Relaxed structures: HfS2 on ZrSe2

In the stack, the two sheets are strained by up to about 3% to share a cell.

The stack (Hf13S26Se24Zr12), relaxed in r2SCAN+rVV10:
75
Lattice="13.1175 0 0 -6.5588 11.3601 0 0 0 23.3621" pbc="T T F"
Se 2.186 0 6.996
Se 8.744 0 6.996
Se -1.094 1.893 6.996
Se 5.466 1.894 6.996
Se 2.186 3.787 6.996
Se 8.745 3.786 6.996
Se -1.093 5.68 6.996
Se 5.466 5.68 6.996
Se -4.372 7.573 6.996
Se 2.186 7.573 6.996
Se -1.093 9.467 6.996
Se 5.465 9.467 6.996
Zr 0 0 8.566
Zr 6.559 0 8.567
Zr 3.28 1.893 8.567
Zr 9.838 1.894 8.568
Zr 0 3.787 8.567
Zr 6.559 3.786 8.568
Zr -3.28 5.68 8.567
Zr 3.279 5.68 8.566
Zr 0 7.573 8.566
Zr 6.558 7.573 8.567
Zr -3.279 9.467 8.567
Zr 3.279 9.467 8.567
Se 4.373 0.004 10.133
Se 1.089 1.894 10.131
Se 7.651 1.893 10.14
Se 4.371 3.788 10.139
Se 10.929 3.787 10.139
Se 1.093 5.68 10.141
Se 7.656 5.679 10.137
Se -2.184 7.575 10.136
Se 4.374 7.569 10.136
Se -5.464 9.467 10.126
Se 1.094 9.467 10.14
Se 4.371 11.356 10.132
S 11.412 0.756 13.495
S 1.825 1.625 13.498
S 5.357 2.499 13.488
S 8.887 3.375 13.487
S -0.696 4.248 13.489
S 2.834 5.122 13.487
S 6.361 5.997 13.49
S -3.225 6.869 13.491
S 0.309 7.741 13.486
S 3.84 8.621 13.494
S 7.371 9.492 13.502
S -2.211 10.36 13.495
S 1.319 11.239 13.486
Hf 0.31 0.17 14.926
Hf 3.842 1.044 14.925
Hf 7.373 1.918 14.924
Hf 10.905 2.792 14.924
Hf 1.319 3.666 14.924
Hf 4.85 4.539 14.924
Hf 8.383 5.413 14.924
Hf -1.203 6.287 14.924
Hf 2.328 7.16 14.923
Hf 5.859 8.034 14.925
Hf -3.726 8.909 14.925
Hf -0.194 9.782 14.924
Hf 3.337 10.656 14.925
S 5.86 0.461 16.357
S 9.391 1.337 16.356
S -0.194 2.209 16.359
S 3.339 3.083 16.357
S 6.869 3.957 16.358
S -2.717 4.83 16.359
S 0.814 5.705 16.357
S 4.346 6.578 16.358
S 7.878 7.451 16.356
S -1.707 8.325 16.359
S 1.823 9.199 16.358
S 5.354 10.074 16.359
S -4.23 10.948 16.359
